Relaxed point defects in Cd7ZnTe8 (F-43m)

Each is one defect in a periodic cell, named by the atoms that it adds and removes. Nearby atoms may have rearranged, and its site needn't be the most stable one. Unless it was free, the lattice is the bulk crystal's, which may come from another functional.

One interstitial Co atom (Cd28CoTe32Zn4, charge +3, atomic moments summing to 3.4 μB), relaxed in r2SCAN+rVV10:
65
Lattice="0 12.9239 0 -12.9239 0 0 0 0 12.9239" pbc="T T T"
Cd -9.708 3.209 0.006
Zn -12.921 6.436 0.024
Cd -3.195 9.722 0.002
Zn -6.478 12.91 0.023
Te -8.039 1.527 1.536
Te -11.386 4.876 1.542
Te -1.529 8.025 1.522
Te -4.889 11.385 1.526
Te -1.626 1.619 1.614
Te -11.3 11.293 1.614
Te -4.905 4.9 1.653
Te -8.016 8.016 1.654
Cd -9.698 0.016 3.227
Cd -6.48 3.094 3.23
Cd -12.905 3.219 3.23
Cd -9.821 6.442 3.23
Co -6.452 6.465 3.178
Cd -3.085 6.505 3.237
Cd -0.006 9.693 3.221
Cd -6.412 9.832 3.243
Cd -3.226 12.916 3.222
Te -11.401 1.515 4.9
Te -4.825 1.607 4.866
Te -1.615 4.816 4.859
Te -7.936 4.982 4.901
Te -4.962 7.952 4.905
Te -11.312 8.097 4.864
Te -8.103 11.306 4.86
Te -1.525 11.394 4.879
Cd -6.462 0.003 6.449
Cd -12.919 6.461 6.446
Cd -9.771 3.151 6.479
Cd -3.216 3.223 6.505
Cd -9.693 9.702 6.503
Cd -3.122 9.799 6.506
Zn -12.922 12.91 6.491
Zn -6.444 6.466 6.635
Te -1.545 1.538 8.013
Te -4.891 4.89 8.046
Te -8.025 8.023 8.039
Te -11.376 11.368 8.019
Te -8.072 1.618 8.065
Te -11.304 4.852 8.063
Te -1.61 8.064 8.068
Te -4.856 11.312 8.069
Cd -3.228 0.034 9.694
Cd -6.442 3.226 9.69
Cd -0.009 3.229 9.681
Cd -9.693 6.48 9.689
Cd -3.213 6.451 9.69
Cd -12.89 9.69 9.695
Cd -6.469 9.703 9.685
Cd -9.692 12.912 9.685
Te -11.315 1.607 11.297
Te -8.113 4.809 11.29
Te -4.804 8.116 11.283
Te -1.608 11.314 11.289
Te -4.957 1.53 11.387
Te -1.54 4.929 11.375
Te -11.388 7.963 11.387
Te -7.99 11.375 11.372
Cd -6.45 6.468 12.736
Cd -3.156 3.153 12.791
Cd -9.765 9.763 12.792
Cd -12.917 0.002 12.916

One interstitial Co atom (Cd28CoTe32Zn4, charge +1, atomic moments summing to 1.9 μB), loosely relaxed in r2SCAN+rVV10:
65
Lattice="0 12.9239 0 -12.9239 0 0 0 0 12.9239" pbc="T T T"
Zn -0.016 6.427 0.018
Zn -6.436 12.922 0.022
Te -8.007 1.533 1.54
Te -11.351 4.89 1.532
Te -1.538 8.007 1.539
Te -8.045 8.052 1.539
Te -4.889 11.345 1.534
Te -1.596 1.596 1.596
Te -4.819 4.818 1.584
Te -11.294 11.293 1.609
Cd -12.863 3.191 3.196
Cd -6.44 3.18 3.175
Cd -3.172 6.438 3.173
Cd -9.65 6.454 3.153
Cd -12.909 9.674 3.214
Cd -6.438 9.651 3.162
Cd -9.673 12.92 3.216
Cd -3.192 12.877 3.193
Te -4.823 1.584 4.824
Te -1.581 4.819 4.819
Te -11.263 8.043 4.81
Te -8.04 11.266 4.804
Te -11.362 1.516 4.904
Te -7.968 4.91 4.906
Te -4.914 7.952 4.915
Te -1.534 11.346 4.889
Co -5.472 5.434 5.473
Zn -0.021 0 6.435
Cd -9.648 3.164 6.431
Cd -3.173 3.182 6.439
Cd -12.864 6.431 6.425
Cd -3.162 9.651 6.439
Cd -9.78 9.794 6.407
Cd -6.426 12.871 6.427
Zn -6.776 6.831 6.774
Te -8.046 1.548 8.047
Te -1.539 1.534 8.007
Te -11.266 4.801 8.041
Te -4.905 4.911 7.969
Te -1.537 8.052 8.046
Te -4.804 11.265 8.042
Te -11.413 11.413 8.011
Te -8.238 8.231 8.238
Cd -6.43 3.164 9.648
Cd -12.911 3.218 9.669
Cd -3.151 6.454 9.65
Cd -12.881 9.693 9.695
Cd -9.688 12.906 9.688
Cd -3.215 12.92 9.673
Cd -9.782 6.404 9.783
Cd -6.406 9.792 9.782
Te -11.301 1.607 11.301
Te -8.039 4.801 11.267
Te -4.808 8.041 11.265
Te -1.608 11.295 11.295
Te -4.904 1.515 11.363
Te -1.531 4.889 11.354
Te -11.418 7.995 11.419
Te -8.011 11.412 11.413
Cd -9.668 3.218 12.911
Cd -3.197 3.19 12.864
Cd -6.425 6.43 12.866
Cd -9.693 9.692 12.882
Cd -3.213 9.674 12.909
Cd -12.903 12.902 12.904

One interstitial Co atom (Cd28CoTe32Zn4, charge -1), relaxed in r2SCAN+rVV10:
65
Lattice="0 12.9239 0 -12.9239 0 0 0 0 12.9239" pbc="T T T"
Zn -6.418 0.007 0.039
Zn -0.022 6.423 0.046
Te -8.012 1.531 1.518
Te -4.793 4.784 1.532
Te -11.329 4.885 1.516
Te -1.551 7.996 1.539
Te -4.893 11.327 1.528
Te -1.579 1.562 1.584
Te -8.03 8.039 1.584
Te -11.274 11.268 1.594
Cd -12.832 3.171 3.17
Cd -6.458 3.197 3.156
Cd -9.559 6.333 3.212
Cd -3.207 6.434 3.185
Cd -6.293 9.544 3.232
Cd -12.898 9.647 3.209
Cd -3.187 12.839 3.19
Cd -9.644 12.894 3.213
Te -4.807 1.564 4.772
Te -1.547 4.787 4.772
Te -11.24 8.005 4.787
Te -7.999 11.234 4.781
Te -11.342 1.498 4.884
Te -7.842 4.894 4.896
Te -4.902 7.813 4.934
Te -1.504 11.337 4.883
Co -5.848 5.813 5.918
Cd -9.569 3.208 6.301
Cd -3.201 9.567 6.297
Cd -9.837 9.848 6.349
Zn -0.032 0.03 6.414
Cd -3.208 3.211 6.403
Cd -12.89 6.423 6.416
Cd -6.425 12.898 6.415
Zn -7.108 7.076 7.142
Te -4.85 4.89 7.916
Te -8.028 1.597 8.032
Te -1.548 1.551 7.97
Te -11.235 4.788 7.993
Te -1.573 8.04 8.035
Te -4.78 11.245 7.987
Te -11.446 11.458 7.997
Te -8.545 8.541 8.532
Cd -12.893 3.216 9.621
Cd -6.305 3.193 9.591
Cd -3.158 6.345 9.618
Cd -12.877 9.66 9.647
Cd -9.637 12.903 9.643
Cd -3.208 12.909 9.63
Cd -9.842 6.364 9.829
Cd -6.351 9.849 9.81
Te -8.01 4.787 11.229
Te -4.794 8.014 11.236
Te -11.286 1.588 11.264
Te -1.6 11.274 11.267
Te -4.884 1.481 11.357
Te -1.48 4.869 11.359
Te -7.997 11.444 11.442
Te -11.454 7.995 11.458
Cd -3.173 3.166 12.837
Cd -9.661 3.222 12.874
Cd -6.429 6.428 12.875
Cd -9.643 9.653 12.884
Cd -3.221 9.663 12.893
Cd -12.885 12.882 12.883

One interstitial Co atom (Cd28CoTe32Zn4, charge +2, atomic moments summing to 2.7 μB), relaxed in r2SCAN+rVV10:
65
Lattice="0 12.9239 0 -12.9239 0 0 0 0 12.9239" pbc="T T T"
Cd -9.703 3.213 0.01
Zn -0.001 6.443 0.018
Cd -3.202 9.717 0.004
Zn -6.469 12.913 0.017
Te -8.021 1.536 1.538
Te -11.381 4.892 1.541
Te -1.533 8.022 1.528
Te -4.894 11.383 1.531
Te -1.623 1.625 1.613
Te -4.882 4.892 1.628
Te -8.024 8.035 1.629
Te -11.294 11.298 1.613
Cd -9.687 0.016 3.226
Cd -6.469 3.121 3.229
Cd -12.904 3.228 3.228
Cd -9.8 6.452 3.229
Co -6.452 6.464 3.168
Cd -3.111 6.494 3.234
Cd 0 9.69 3.22
Cd -6.421 9.804 3.236
Cd -3.23 12.919 3.222
Te -11.396 1.52 4.899
Te -4.829 1.608 4.869
Te -1.611 4.826 4.862
Te -7.95 4.97 4.905
Te -4.984 7.931 4.922
Te -11.313 8.092 4.869
Te -8.089 11.307 4.858
Te -1.526 11.392 4.88
Cd -6.461 0 6.458
Cd -9.762 3.157 6.483
Cd -3.215 3.223 6.496
Cd -12.922 6.459 6.458
Cd -9.693 9.705 6.495
Cd -3.134 9.785 6.497
Zn 0.001 12.915 6.489
Zn -6.466 6.447 6.632
Te -1.543 1.543 8.015
Te -4.892 4.883 8.043
Te -8.031 8.025 8.04
Te -11.374 11.373 8.018
Te -8.067 1.618 8.072
Te -11.302 4.853 8.071
Te -1.618 8.066 8.073
Te -4.854 11.304 8.071
Cd -3.224 0.022 9.685
Cd -6.443 3.225 9.695
Cd -0.005 3.227 9.682
Cd -3.224 6.448 9.691
Cd -9.694 6.477 9.693
Cd -12.898 9.696 9.688
Cd -6.469 9.695 9.689
Cd -9.692 12.914 9.684
Te -11.31 1.611 11.303
Te -8.106 4.813 11.295
Te -4.81 8.109 11.294
Te -1.608 11.314 11.296
Te -4.945 1.525 11.379
Te -1.538 4.929 11.369
Te -11.394 7.974 11.38
Te -7.989 11.381 11.368
Cd -3.165 3.161 12.791
Cd -6.453 6.464 12.761
Cd -9.757 9.755 12.791
Cd -12.918 0.002 12.913
